Relaxed structures from a DFT study of Al on Ti's site next to N on O's site in TiO2 (I41/amd)

They can include metastable forms and reference structures, such as a clean host or a free molecule. Learned potentials proposed many of the starting structures, and made any amorphous part.

A periodic cell (AlNO107Ti53, charge +4), relaxed in HSE06:
162
Lattice="-3.7593 7.5187 9.5863 -7.5187 3.7593 -9.5863 -13.1577 -1.8797 4.7931" pbc="T T T"
Ti -9.379 3.864 -7.145
O -11.282 3.708 -6.769
O -7.528 3.796 -6.75
O -13.133 3.872 -5.173
O -9.43 3.852 -5.18
Ti -11.284 3.531 -4.84
Ti -15.037 3.716 -4.816
Ti -7.515 3.773 -4.773
O -11.296 1.808 -4.444
O -18.828 1.881 -4.372
O -15 1.887 -4.399
O -7.544 1.883 -4.377
O -3.734 1.873 -4.389
O -7.493 5.648 -4.372
O -11.295 6.116 -3.953
O -11.206 3.666 -2.88
O -15.104 3.702 -2.811
O -18.735 3.767 -2.809
O -7.548 3.764 -2.811
Ti -15.034 1.778 -2.388
Ti -18.802 1.881 -2.397
Ti -7.527 1.882 -2.408
Ti -3.762 1.992 -2.381
Ti -15.004 5.417 -2.354
Ti -7.542 5.646 -2.4
N -13.209 7.906 -2.435
Ti -11.268 1.746 -2.348
Ti -11.268 5.361 -2.309
O -16.924 1.842 -1.983
O -9.397 1.837 -1.982
O -13.156 1.892 -1.997
O -5.643 1.893 -1.982
O -9.412 5.67 -1.954
O -16.857 5.752 -1.99
O -13.14 5.384 -1.916
O -11.389 9.443 -0.547
O -11.282 1.834 -0.441
O -18.8 1.876 -0.412
O -15.035 1.87 -0.438
O -7.523 1.878 -0.416
O -3.764 1.903 -0.424
O -15.019 5.63 -0.394
O -18.76 5.658 -0.433
O -11.278 5.681 -0.382
O -7.525 5.65 -0.418
Ti -16.933 1.916 -0.033
Ti -13.173 1.907 -0.02
Ti -9.376 1.875 0.004
Ti -5.648 1.886 -0.022
Ti -20.634 5.639 0.001
Ti -13.149 5.627 0.043
Ti -16.896 5.668 -0.001
Ti -9.381 5.669 0.021
Ti -13.125 9.429 0.223
O -13.177 -0.013 0.38
O -9.404 -0.005 0.433
O -5.613 0.006 0.426
O -13.145 3.743 0.428
O -16.905 3.773 0.393
O -9.443 3.761 0.397
O -5.639 3.762 0.393
O -16.854 7.547 0.419
O -13.168 7.518 0.444
O -9.425 7.54 0.434
O -1.871 0.04 0.463
O -16.942 1.906 1.954
O -13.161 1.872 1.955
O -9.403 1.879 1.968
O -5.615 1.89 1.975
O -1.898 1.91 2.001
O -20.676 5.639 1.973
O -13.159 5.62 2.004
O -9.381 5.648 1.982
O -5.664 5.64 1.956
O -16.937 5.654 1.966
O -16.94 9.409 1.987
O -13.122 9.41 2.038
O -9.439 9.403 1.987
Ti -9.491 3.76 2.348
Ti -5.593 3.769 2.348
Ti -9.414 0.01 2.401
Ti -5.631 0.047 2.394
Ti -13.188 3.731 2.407
Ti -16.942 3.799 2.383
Ti -20.688 7.506 2.395
Ti -16.924 7.528 2.407
Ti -13.148 7.458 2.429
Ti -9.42 7.526 2.41
Ti -13.156 0.046 2.45
O -11.268 0.008 2.829
O -7.503 0.012 2.844
O -15.047 0.058 2.832
O -7.533 3.735 2.752
O -18.809 3.767 2.803
O -15.054 3.752 2.802
O -11.303 3.757 2.793
O -3.734 3.813 2.761
O -22.542 7.488 2.842
O -18.806 7.515 2.825
O -15.038 7.495 2.81
O -11.273 7.506 2.827
O -7.511 7.548 2.842
O -9.426 3.76 4.334
O -5.637 3.856 4.304
O -13.154 0.02 4.379
O -9.379 0.032 4.392
O -13.167 3.74 4.362
O -16.926 3.76 4.354
O -20.693 7.524 4.404
O -16.921 7.484 4.364
O -13.16 7.48 4.379
O -9.392 7.495 4.396
Ti -7.54 3.764 4.573
Ti -3.721 3.891 4.65
Ti -15.054 0.016 4.784
Ti -11.265 0.008 4.813
Ti -15.055 3.726 4.764
Ti -18.807 3.76 4.758
Ti -11.293 3.759 4.793
Ti -15.041 7.398 4.754
Ti -22.54 7.52 4.805
Ti -18.798 7.49 4.769
Ti -11.272 7.52 4.809
Ti -7.511 7.574 4.762
O -15.026 1.883 5.204
O -11.266 1.886 5.211
O -18.798 5.635 5.214
O -15.055 5.602 5.215
O -11.31 5.637 5.221
O -7.605 5.521 5.338
O -7.506 2.026 5.354
O -3.643 5.489 5.501
O -15.009 3.761 6.769
O -11.295 3.769 6.763
O -18.781 7.496 6.769
O -15.057 7.477 6.761
O -11.265 7.514 6.774
O -7.498 7.582 6.795
Ti -14.93 1.902 7.183
Ti -11.221 1.892 7.178
O -6.895 3.84 7.174
O -5.556 5.388 7.202
Ti -18.793 5.59 7.187
Ti -15.073 5.586 7.226
Ti -11.382 5.636 7.173
Ti -7.75 5.878 7.211
Al -3.559 5.942 7.263
O -13.103 1.871 7.584
O -16.931 5.606 7.641
O -9.453 5.603 7.613
O -13.181 5.652 7.64
O -14.983 1.895 9.115
O -7.392 5.717 9.073
O -18.795 5.506 9.202
O -15.059 5.59 9.197
O -11.274 5.644 9.197
Ti -13.175 5.639 9.634
Ti -9.457 5.642 9.643
Ti -16.934 5.712 9.633
O -13.137 3.76 10.022
O -13.169 5.642 11.584
O -16.979 5.719 11.587

A periodic cell (AlNO107Ti53, charge +1, net moment 1 μB), relaxed in HSE06:
162
Lattice="-3.7593 7.5187 9.5863 -7.5187 3.7593 -9.5863 -13.1577 -1.8797 4.7931" pbc="T T T"
Ti -9.38 3.768 -7.168
O -11.284 3.786 -6.728
O -7.523 3.761 -6.749
O -13.157 3.775 -5.194
O -9.41 3.785 -5.181
Ti -11.288 3.67 -4.811
Ti -15.04 3.767 -4.776
Ti -7.517 3.767 -4.77
O -15.048 1.884 -4.366
O -11.285 1.86 -4.369
O -7.516 1.883 -4.366
O -3.747 1.879 -4.378
O -7.497 5.646 -4.365
O -18.758 1.893 -4.334
O -11.286 5.638 -4.198
O -18.801 3.773 -2.804
O -14.991 3.77 -2.804
O -7.573 3.769 -2.799
O -11.281 3.649 -2.737
Ti -18.788 1.896 -2.373
Ti -15.04 1.872 -2.399
Ti -7.524 1.876 -2.401
Ti -3.766 1.878 -2.411
Ti -15.024 5.655 -2.396
Ti -7.543 5.661 -2.401
Ti -11.272 1.723 -2.346
Ti -11.28 5.346 -2.311
O -13.162 1.846 -1.971
O -9.401 1.83 -1.972
O -16.915 1.901 -1.968
O -5.645 1.879 -1.994
O -16.896 5.649 -1.975
O -13.114 5.732 -1.972
O -9.451 5.728 -1.981
O -18.796 1.886 -0.398
O -15.039 1.898 -0.414
O -11.277 1.856 -0.412
O -7.52 1.86 -0.424
O -3.763 1.88 -0.43
O -18.794 5.643 -0.422
O -15.021 5.648 -0.418
O -11.279 5.588 -0.371
O -7.541 5.649 -0.431
O -11.28 9.473 -0.301
Ti -16.918 1.881 0.009
Ti -9.386 1.873 0.01
Ti -5.643 1.861 -0.018
Ti -1.893 1.863 -0.02
Ti -13.177 1.955 -0.009
Ti -20.673 5.648 -0.013
Ti -16.915 5.642 0.003
Ti -13.166 5.685 0.031
Ti -9.398 5.66 0.034
Ti -13.187 9.406 0.055
Ti -9.381 9.405 0.064
O -13.16 0.042 0.384
O -9.397 -0.012 0.422
O -5.629 -0.016 0.414
O -16.914 3.766 0.418
O -13.16 3.777 0.416
O -9.388 3.755 0.413
O -5.674 3.754 0.375
O -16.929 7.515 0.426
O -9.413 7.526 0.446
O -1.936 0.002 0.451
O -13.136 7.527 0.452
O -5.674 1.864 1.944
O -16.927 1.882 1.976
O -13.161 1.884 1.974
O -9.394 1.871 1.976
O -1.834 1.874 1.96
O -16.927 5.64 1.979
O -13.161 5.643 1.994
O -9.411 5.64 1.982
O -5.648 5.634 1.955
O -20.721 5.654 1.973
O -16.911 9.399 1.986
O -13.179 9.406 2.033
O -9.385 9.404 2.029
Ti -5.683 3.754 2.326
Ti -13.152 0.021 2.407
Ti -9.401 -0.015 2.393
Ti -5.663 -0.007 2.388
Ti -9.405 3.75 2.382
Ti -16.935 3.765 2.386
Ti -13.151 3.767 2.414
Ti -20.766 7.526 2.421
Ti -16.968 7.523 2.398
Ti -13.153 7.525 2.437
Ti -9.395 7.521 2.426
O -3.76 3.708 2.658
O -15.036 -0.007 2.804
O -11.274 0.002 2.815
O -7.515 -0.009 2.825
O -18.819 3.777 2.801
O -15.045 3.76 2.805
O -11.278 3.755 2.812
O -7.538 3.78 2.789
O -18.817 7.526 2.818
O -15.045 7.503 2.825
O -11.276 7.524 2.836
O -7.517 7.501 2.821
O -22.586 7.605 2.896
O -5.65 3.644 4.293
O -13.154 -0.057 4.351
O -9.398 0 4.377
O -16.931 3.74 4.361
O -13.156 3.763 4.365
O -9.391 3.762 4.37
O -20.681 7.496 4.392
O -16.93 7.517 4.376
O -13.159 7.512 4.391
O -9.389 7.503 4.394
Ti -3.765 3.552 4.556
Ti -11.264 0 4.802
Ti -15.05 3.745 4.754
Ti -18.808 3.765 4.772
Ti -11.268 3.763 4.792
Ti -7.518 3.764 4.78
Ti -18.807 7.521 4.787
Ti -15.053 7.47 4.752
Ti -11.271 7.514 4.808
Ti -7.506 7.508 4.798
O -3.76 5.535 4.902
O -15.006 1.864 5.167
O -11.283 1.877 5.206
O -7.54 1.884 5.223
O -18.797 5.638 5.203
O -15.046 5.619 5.189
O -11.275 5.637 5.21
O -7.451 5.63 5.21
N -3.761 4.829 6.019
O -15.043 3.742 6.746
O -11.245 3.762 6.759
O -7.484 3.771 6.767
O -18.816 7.516 6.771
O -15.038 7.466 6.764
O -11.275 7.512 6.774
O -7.523 7.515 6.767
Ti -14.985 1.859 7.135
Ti -11.257 1.888 7.185
Ti -18.797 5.633 7.174
Ti -15.02 5.572 7.188
Ti -11.245 5.635 7.192
Ti -7.441 5.643 7.213
Al -3.76 5.972 7.516
O -13.132 1.923 7.586
O -16.92 5.643 7.586
O -13.154 5.613 7.604
O -9.384 5.646 7.616
O -5.615 5.728 7.689
O -15.026 1.762 9.088
O -18.786 5.648 9.16
O -15.044 5.638 9.152
O -11.281 5.62 9.167
O -7.52 5.595 9.184
Ti -16.921 5.796 9.545
Ti -13.156 5.629 9.577
Ti -9.4 5.628 9.572
O -13.217 3.752 10.002
O -16.913 5.658 11.479
O -13.159 5.634 11.561

A periodic cell (AlNO107Ti53, charge -2), relaxed in HSE06:
162
Lattice="-3.7593 7.5187 9.5863 -7.5187 3.7593 -9.5863 -13.1577 -1.8797 4.7931" pbc="T T T"
Ti -9.396 3.732 -7.192
O -11.277 3.756 -6.765
O -7.519 3.759 -6.771
O -13.154 3.762 -5.209
O -9.397 3.75 -5.21
Ti -15.041 3.766 -4.791
Ti -11.276 3.765 -4.784
Ti -7.519 3.755 -4.788
O -18.798 1.884 -4.378
O -15.036 1.883 -4.373
O -11.281 1.882 -4.367
O -7.514 1.877 -4.379
O -3.76 1.874 -4.376
O -11.264 5.637 -4.367
O -7.514 5.636 -4.375
O -18.795 3.759 -2.821
O -15.046 3.761 -2.817
O -11.275 3.76 -2.812
O -7.525 3.755 -2.819
O -11.283 7.519 -2.807
Ti -18.796 1.894 -2.407
Ti -15.031 1.883 -2.391
Ti -11.281 1.881 -2.382
Ti -7.522 1.857 -2.403
Ti -3.76 1.874 -2.399
Ti -11.271 5.65 -2.38
Ti -7.499 5.635 -2.394
Ti -15.029 5.652 -2.39
O -16.918 1.879 -1.98
O -13.161 1.904 -1.965
O -9.4 1.876 -1.979
O -5.641 1.879 -1.978
O -16.917 5.64 -1.98
O -13.158 5.618 -1.965
O -9.4 5.642 -1.975
O -18.797 1.879 -0.421
O -15.043 1.868 -0.42
O -11.282 1.884 -0.412
O -7.517 1.87 -0.422
O -3.766 1.872 -0.419
O -18.795 5.636 -0.415
O -15.041 5.648 -0.42
O -11.281 5.637 -0.41
O -7.517 5.644 -0.419
O -11.283 9.402 -0.415
Ti -16.922 1.881 0
Ti -13.163 1.92 0.033
Ti -9.394 1.899 0.01
Ti -5.64 1.887 0.002
Ti -1.883 1.877 0.008
Ti -20.674 5.637 -0.004
Ti -16.927 5.636 -0.008
Ti -13.163 5.6 0.028
Ti -9.39 5.629 0.004
Ti -13.161 9.382 0.022
Ti -9.403 9.4 0.004
O -13.151 0.017 0.434
O -9.406 -0.007 0.413
O -5.637 -0.001 0.42
O -1.884 -0.005 0.419
O -16.908 3.758 0.406
O -9.402 3.76 0.39
O -5.64 3.762 0.416
O -16.919 7.522 0.417
O -13.153 7.502 0.432
O -9.403 7.529 0.409
O -13.189 3.759 0.467
O -16.929 1.872 1.968
O -13.201 1.888 2.009
O -9.362 1.859 1.961
O -5.627 1.877 1.973
O -1.879 1.873 1.978
O -20.68 5.64 1.977
O -16.929 5.645 1.97
O -13.201 5.632 2.009
O -5.617 5.647 1.973
O -9.363 5.663 1.961
O -16.919 9.4 1.975
O -13.161 9.397 1.975
O -9.398 9.403 1.972
Ti -9.402 0.01 2.391
Ti -5.636 0 2.397
Ti -13.164 0.075 2.398
Ti -16.85 3.759 2.395
Al -13.194 3.76 2.403
Ti -9.531 3.763 2.412
Ti -5.659 3.767 2.404
Ti -13.161 7.441 2.396
Ti -20.681 7.52 2.39
Ti -16.918 7.516 2.393
Ti -9.398 7.511 2.389
O -15.048 -0.01 2.822
O -11.277 0.012 2.817
O -7.513 -0.008 2.819
O -18.807 3.757 2.813
O -15.046 3.759 2.77
N -11.294 3.761 2.775
O -7.461 3.764 2.836
O -3.743 3.761 2.827
O -22.558 7.524 2.816
O -18.801 7.523 2.815
O -15.048 7.531 2.824
O -11.276 7.511 2.816
O -7.51 7.531 2.818
O -13.163 0.012 4.381
O -9.396 0.008 4.373
O -16.918 3.761 4.351
O -13.222 3.76 4.351
O -9.378 3.758 4.386
O -5.609 3.759 4.394
O -20.677 7.523 4.373
O -16.924 7.525 4.373
O -13.162 7.508 4.381
O -9.395 7.508 4.371
Ti -11.299 3.76 4.635
Ti -11.283 0.019 4.796
Ti -18.781 3.761 4.77
Ti -15.002 3.76 4.782
Ti -7.519 3.758 4.757
Ti -3.755 3.761 4.801
Ti -18.801 7.523 4.793
Ti -15.041 7.525 4.798
Ti -11.28 7.501 4.793
Ti -7.517 7.514 4.791
O -15.064 1.872 5.218
O -11.286 1.883 5.214
O -7.503 1.881 5.212
O -18.795 5.642 5.21
O -15.063 5.65 5.22
O -11.284 5.637 5.214
O -7.503 5.636 5.213
O -3.748 5.643 5.218
O -15.026 3.761 6.769
O -11.292 3.761 6.836
O -7.511 3.758 6.779
O -18.789 7.523 6.768
O -15.047 7.526 6.777
O -11.277 7.52 6.763
O -7.524 7.515 6.768
Ti -15.048 1.872 7.188
Ti -11.282 1.922 7.172
Ti -18.787 5.633 7.189
Ti -15.044 5.633 7.187
Ti -11.281 5.59 7.171
Ti -7.513 5.625 7.189
Ti -3.766 5.663 7.19
O -13.158 1.869 7.611
O -16.916 5.648 7.614
O -9.396 5.642 7.61
O -5.64 5.639 7.612
O -13.164 5.654 7.61
O -15.027 1.878 9.174
O -18.79 5.64 9.171
O -15.041 5.637 9.171
O -11.279 5.641 9.171
O -7.517 5.629 9.17
Ti -13.156 5.649 9.583
Ti -9.407 5.642 9.58
Ti -16.913 5.655 9.612
O -13.155 3.758 10.005
O -16.924 5.641 11.565
O -13.16 5.638 11.562

A periodic cell (AlNO107Ti53, charge +4), relaxed in DD-r2SCAN (16.6% exact exchange):
162
Lattice="-3.7584 7.5168 9.5413 -7.5168 3.7584 -9.5413 -13.1544 -1.8792 4.7706" pbc="T T T"
Ti -9.375 3.864 -7.104
O -11.276 3.729 -6.722
O -7.523 3.802 -6.719
O -13.134 3.876 -5.134
O -9.418 3.859 -5.142
Ti -11.278 3.595 -4.79
Ti -15.036 3.73 -4.787
Ti -7.507 3.777 -4.744
O -11.29 1.846 -4.405
O -18.826 1.885 -4.352
O -14.998 1.893 -4.374
O -7.535 1.889 -4.355
O -3.726 1.874 -4.369
O -7.48 5.651 -4.351
O -11.296 5.997 -4.017
O -15.101 3.709 -2.781
O -11.186 3.671 -2.815
O -18.723 3.772 -2.784
O -7.557 3.77 -2.781
Ti -15.027 1.785 -2.372
Ti -18.794 1.886 -2.379
Ti -7.524 1.886 -2.389
Ti -3.758 1.993 -2.368
Ti -7.539 5.653 -2.385
Ti -11.264 1.753 -2.332
Ti -14.998 5.426 -2.337
Ti -11.263 5.368 -2.299
O -16.916 1.843 -1.976
O -9.392 1.83 -1.969
O -13.151 1.902 -1.986
O -5.639 1.898 -1.976
O -9.415 5.714 -1.954
O -16.848 5.772 -1.983
O -13.132 5.404 -1.913
O -11.38 9.434 -0.541
O -11.278 1.834 -0.42
O -18.791 1.878 -0.398
O -15.029 1.873 -0.421
O -7.517 1.882 -0.4
O -3.76 1.905 -0.412
O -15.011 5.633 -0.381
O -7.524 5.647 -0.408
O -18.751 5.661 -0.422
O -11.274 5.682 -0.367
Ti -16.922 1.918 -0.027
Ti -13.165 1.908 -0.012
Ti -9.374 1.877 0.009
Ti -5.643 1.887 -0.017
Ti -20.625 5.642 0.005
Ti -16.889 5.674 0.006
Ti -9.379 5.675 0.026
Ti -13.141 5.631 0.051
Ti -13.12 9.43 0.222
O -13.175 -0.018 0.377
O -9.401 -0.002 0.429
O -5.605 0.009 0.423
O -13.14 3.746 0.425
O -16.898 3.778 0.389
O -9.44 3.766 0.391
O -5.632 3.765 0.388
O -13.164 7.521 0.44
O -9.419 7.543 0.433
O -16.847 7.551 0.421
O -1.868 0.041 0.457
O -16.934 1.91 1.956
O -13.154 1.871 1.958
O -9.4 1.884 1.972
O -5.613 1.894 1.976
O -1.895 1.913 1.998
O -20.658 5.645 1.974
O -13.157 5.625 2.008
O -5.666 5.641 1.956
O -16.928 5.659 1.97
O -9.376 5.652 1.983
O -16.929 9.414 1.992
O -13.118 9.414 2.04
O -9.437 9.406 1.99
Ti -9.489 3.764 2.339
Ti -5.595 3.772 2.338
Ti -13.152 0.041 2.436
Ti -9.41 0.013 2.394
Ti -5.627 0.049 2.394
Ti -13.185 3.732 2.4
Ti -16.935 3.802 2.375
Ti -20.678 7.509 2.39
Ti -16.915 7.533 2.405
Ti -13.145 7.462 2.426
Ti -9.415 7.53 2.405
O -7.53 3.74 2.737
O -3.73 3.819 2.748
O -11.266 0.005 2.811
O -7.5 0.019 2.828
O -15.04 0.056 2.812
O -18.803 3.77 2.787
O -15.049 3.755 2.786
O -11.3 3.762 2.777
O -22.532 7.489 2.826
O -18.796 7.521 2.813
O -15.031 7.508 2.8
O -11.27 7.508 2.815
O -7.506 7.553 2.826
O -16.921 3.766 4.345
O -9.422 3.763 4.325
O -5.635 3.841 4.298
O -13.15 0.022 4.367
O -9.378 0.035 4.381
O -13.163 3.746 4.352
O -20.685 7.529 4.396
O -16.913 7.498 4.361
O -13.155 7.496 4.375
O -9.386 7.496 4.388
Ti -7.538 3.763 4.557
Ti -3.718 3.848 4.627
Ti -15.05 3.74 4.748
Ti -18.8 3.764 4.739
Ti -15.036 7.429 4.746
Ti -7.505 7.569 4.744
Ti -15.048 0.022 4.765
Ti -11.264 0.013 4.793
Ti -11.291 3.765 4.775
Ti -22.535 7.525 4.787
Ti -18.792 7.499 4.755
Ti -11.265 7.525 4.794
O -15.021 1.888 5.176
O -11.263 1.89 5.183
O -18.793 5.639 5.186
O -15.047 5.616 5.188
O -11.306 5.642 5.194
O -7.507 2.017 5.321
O -7.596 5.527 5.307
O -3.642 5.446 5.486
O -15.001 3.765 6.746
O -11.296 3.774 6.741
O -15.058 7.483 6.742
O -18.769 7.498 6.751
O -11.254 7.517 6.756
O -7.492 7.579 6.776
Ti -14.921 1.904 7.15
Ti -11.213 1.898 7.147
O -6.889 3.84 7.127
N -5.683 4.153 7.096
Ti -11.377 5.641 7.147
O -5.554 5.393 7.173
Ti -18.785 5.593 7.155
Ti -15.068 5.59 7.19
Ti -7.743 5.874 7.182
Al -3.553 5.929 7.229
O -13.096 1.877 7.545
O -16.924 5.604 7.601
O -9.447 5.597 7.575
O -13.178 5.661 7.602
O -7.394 5.712 9.043
O -14.977 1.877 9.084
O -18.787 5.494 9.169
O -15.056 5.583 9.167
O -11.269 5.647 9.163
Ti -13.172 5.639 9.592
Ti -9.449 5.646 9.603
Ti -16.927 5.702 9.592
O -13.134 3.762 9.97
O -13.16 5.644 11.541
O -16.972 5.703 11.538

A periodic cell (AlNO107Ti53, charge +1, net moment 1 μB), relaxed in DD-r2SCAN (16.6% exact exchange):
162
Lattice="-3.7584 7.5168 9.5413 -7.5168 3.7584 -9.5413 -13.1544 -1.8792 4.7706" pbc="T T T"
Ti -9.378 3.774 -7.132
O -11.28 3.795 -6.703
O -7.52 3.764 -6.722
O -13.152 3.779 -5.163
O -9.407 3.79 -5.149
Ti -11.285 3.679 -4.786
Ti -15.035 3.772 -4.753
Ti -7.514 3.772 -4.747
O -15.045 1.889 -4.35
O -11.281 1.865 -4.351
O -7.513 1.889 -4.351
O -3.744 1.883 -4.364
O -7.494 5.651 -4.351
O -18.749 1.898 -4.317
O -11.283 5.638 -4.19
O -18.798 3.778 -2.782
O -14.982 3.775 -2.782
O -7.573 3.774 -2.777
O -11.278 3.658 -2.717
Ti -18.783 1.901 -2.359
Ti -15.034 1.878 -2.386
Ti -7.522 1.882 -2.388
Ti -3.763 1.883 -2.398
Ti -15.018 5.66 -2.384
Ti -7.54 5.666 -2.389
Ti -11.269 1.731 -2.336
Ti -11.276 5.359 -2.3
O -9.399 1.836 -1.969
O -16.909 1.909 -1.964
O -13.157 1.851 -1.967
O -5.643 1.885 -1.991
O -16.89 5.652 -1.971
O -13.109 5.744 -1.968
O -9.448 5.741 -1.977
O -18.79 1.891 -0.386
O -15.033 1.9 -0.403
O -11.273 1.861 -0.4
O -7.518 1.863 -0.414
O -3.761 1.888 -0.42
O -18.788 5.648 -0.412
O -11.276 5.59 -0.361
O -15.016 5.651 -0.408
O -7.539 5.654 -0.421
O -11.277 9.478 -0.288
Ti -16.911 1.886 0.01
Ti -9.383 1.879 0.011
Ti -5.641 1.866 -0.018
Ti -1.89 1.866 -0.02
Ti -13.17 1.954 -0.006
Ti -16.909 5.647 0.005
Ti -20.666 5.653 -0.011
Ti -13.161 5.687 0.033
Ti -9.394 5.665 0.036
Ti -13.181 9.408 0.058
O -13.154 0.042 0.379
O -9.394 -0.007 0.414
O -5.624 -0.011 0.405
O -1.937 0.007 0.445
O -16.908 3.77 0.411
O -13.156 3.78 0.409
O -9.384 3.76 0.405
O -5.675 3.759 0.366
O -16.923 7.518 0.418
O -13.129 7.53 0.446
O -9.412 7.529 0.441
O -5.673 1.869 1.942
O -16.921 1.886 1.975
O -13.157 1.887 1.973
O -9.391 1.877 1.975
O -1.829 1.879 1.958
O -16.922 5.644 1.978
O -13.156 5.646 1.994
O -9.409 5.644 1.982
O -5.645 5.638 1.954
O -20.714 5.659 1.971
O -16.904 9.403 1.984
O -13.177 9.409 2.033
O -9.379 9.407 2.031
Ti -5.682 3.759 2.314
Ti -13.147 0.024 2.395
Ti -9.397 -0.01 2.384
Ti -5.659 -0.001 2.378
Ti -16.929 3.769 2.376
Ti -13.147 3.771 2.402
Ti -9.403 3.754 2.373
Ti -20.761 7.53 2.412
Ti -16.962 7.527 2.388
Ti -13.15 7.529 2.428
Ti -9.392 7.524 2.418
O -3.757 3.711 2.636
O -15.031 -0.004 2.785
O -11.271 0.007 2.797
O -7.513 -0.004 2.807
O -18.814 3.781 2.781
O -15.04 3.765 2.785
O -11.274 3.758 2.793
O -7.535 3.785 2.771
O -18.813 7.531 2.8
O -15.041 7.505 2.806
O -11.273 7.529 2.818
O -7.514 7.503 2.803
O -22.583 7.611 2.88
O -13.15 -0.056 4.34
O -5.646 3.649 4.279
O -16.926 3.743 4.349
O -9.394 0.007 4.365
O -13.152 3.768 4.353
O -9.388 3.767 4.358
O -20.675 7.498 4.38
O -16.925 7.522 4.364
O -13.156 7.516 4.381
O -9.386 7.506 4.383
Ti -3.763 3.557 4.531
Ti -15.045 3.749 4.732
Ti -15.049 7.474 4.733
Ti -11.262 0.005 4.781
Ti -18.802 3.77 4.751
Ti -11.265 3.768 4.771
Ti -7.515 3.769 4.759
Ti -22.532 7.529 4.838
Ti -18.802 7.525 4.765
Ti -11.269 7.519 4.787
Ti -7.503 7.512 4.777
O -3.757 5.536 4.883
O -14.998 1.868 5.136
O -11.28 1.883 5.176
O -7.537 1.889 5.193
O -18.79 5.642 5.173
O -15.042 5.623 5.159
O -11.272 5.642 5.18
O -7.446 5.634 5.181
N -3.759 4.825 6.005
O -15.039 3.746 6.722
O -11.24 3.767 6.736
O -7.482 3.776 6.742
O -18.809 7.519 6.748
O -15.035 7.469 6.741
O -7.52 7.519 6.744
O -11.272 7.517 6.751
Ti -14.978 1.865 7.101
Ti -18.791 5.637 7.142
Ti -11.252 1.893 7.152
Ti -15.016 5.577 7.156
Ti -11.241 5.64 7.159
Ti -7.437 5.647 7.18
O -13.127 1.93 7.545
O -16.914 5.642 7.546
Al -3.758 5.977 7.489
O -13.149 5.617 7.563
O -9.378 5.651 7.574
O -5.608 5.733 7.65
O -15.022 1.768 9.052
O -15.038 5.639 9.117
O -11.276 5.624 9.132
O -7.516 5.596 9.149
O -18.78 5.65 9.125
Ti -13.151 5.634 9.534
Ti -9.395 5.632 9.528
Ti -16.914 5.788 9.505
O -13.214 3.757 9.951
O -16.907 5.658 11.435
O -13.154 5.638 11.515
